Relaxed structures: Fm-3m VN(100) on R-3m Sb2Te3(0001)

9 cells of VN(100) on 5 of Sb2Te3(0001), with [001] along [1-210]; the film is strained by +4.5% and +0.5% in the plane and −1.1% along its normal. The learned potential PET-MAD placed the film on the substrate, for up to three pairs of terminations. DFT then relaxed up to 6 Å on each side of the interface, with the rest of the substrate held and the rest of the film rigid, and the same atoms of each slab alone.

The strained slab of Fm-3m VN(100) alone (54 N and 54 V atoms), relaxed in r2SCAN+rVV10:
108
Lattice="4.2821 0 0 -2.141 18.5419 0 0 0 24" pbc="T T F"
N 1.927 2.21 6.821
N 1.914 10.493 6.845
N 4.069 0.191 6.911
N -0.161 4.293 6.921
N 2.061 6.379 6.941
N -0.131 8.401 6.857
N -0.226 16.744 6.867
N -0.274 12.512 6.983
N 1.899 14.642 6.961
V 2.034 0.224 7.105
V 3.931 2.235 7.126
V 2.096 4.157 7.105
V -0.273 6.425 7.12
V 2.11 8.523 7.113
V -0.327 10.394 7.136
V 2.094 12.422 7.133
V -0.098 14.798 7.154
V 1.785 16.693 7.151
V 2.246 2.296 8.88
V -0.29 8.279 8.941
V 2.102 10.566 8.925
V 0.001 16.627 8.93
N 2.019 0.205 8.986
V 4.159 0.266 9.018
N 0.027 2.26 9.02
V -0.206 4.244 9.023
N 2.01 4.336 8.975
N -0.018 6.289 9.007
V 2.195 6.445 8.983
N 1.903 8.467 8.975
N -0.091 10.408 8.998
N 1.897 12.598 8.997
N -0.232 14.565 9.011
N 2.089 16.733 9.02
V -0.319 12.433 9.076
V 1.834 14.717 9.061
N 4.045 0.129 11.02
N 2.13 2.311 10.969
N -0.012 4.265 11.023
V 2.209 4.402 11.009
V -0.306 6.287 11.022
N 1.918 6.38 10.996
N -0.169 8.414 10.996
V 2.112 8.377 11.014
N 1.936 10.433 10.98
V -0.301 10.565 11.015
V 2.19 12.443 10.996
N -0.04 12.595 11.034
N 2.112 14.533 11.029
V 0.061 14.728 10.995
V 1.815 16.539 11.033
N -0.21 16.724 10.983
V 1.792 0.329 11.056
V 0.1 2.127 11.064
N 2 0.184 13.002
V 4.141 0.184 13.002
N -0.141 2.245 13.002
V 2 2.245 13.002
V -0.141 4.305 13.002
N 2 4.305 13.002
N -0.141 6.365 13.002
V 2 6.365 13.002
V -0.141 8.425 13.002
N 2 8.425 13.002
N -0.141 10.485 13.002
V 2 10.485 13.002
V -0.141 12.546 13.002
N 2 12.546 13.002
N -0.141 14.606 13.002
V 2 14.606 13.002
V -0.141 16.666 13.002
N 2 16.666 13.002
N 4.16 0.182 15.02
N 2.019 2.243 15.02
N -0.122 4.303 15.02
N 2.019 6.363 15.02
N -0.122 8.423 15.02
N 2.019 10.484 15.02
N -0.122 12.544 15.02
N 2.019 14.604 15.02
N -0.122 16.664 15.02
V 2.023 0.182 15.098
V -0.118 2.242 15.098
V 2.023 4.303 15.098
V -0.118 6.363 15.098
V 2.023 8.423 15.098
V -0.118 10.483 15.098
V 2.023 12.543 15.098
V -0.118 14.604 15.098
V 2.023 16.664 15.098
V 4.142 0.186 16.896
V 2.001 2.246 16.896
V -0.14 4.306 16.896
V 2.001 6.366 16.896
V -0.141 8.427 16.896
V 2.001 10.487 16.896
V -0.14 12.547 16.896
V 2.001 14.607 16.896
V -0.141 16.667 16.896
N 2.005 0.185 17.119
N -0.135 2.245 17.119
N 2.006 4.306 17.119
N -0.135 6.366 17.119
N 2.005 8.426 17.119
N -0.136 10.486 17.119
N 2.006 12.546 17.119
N -0.135 14.607 17.119
N 2.005 16.667 17.119
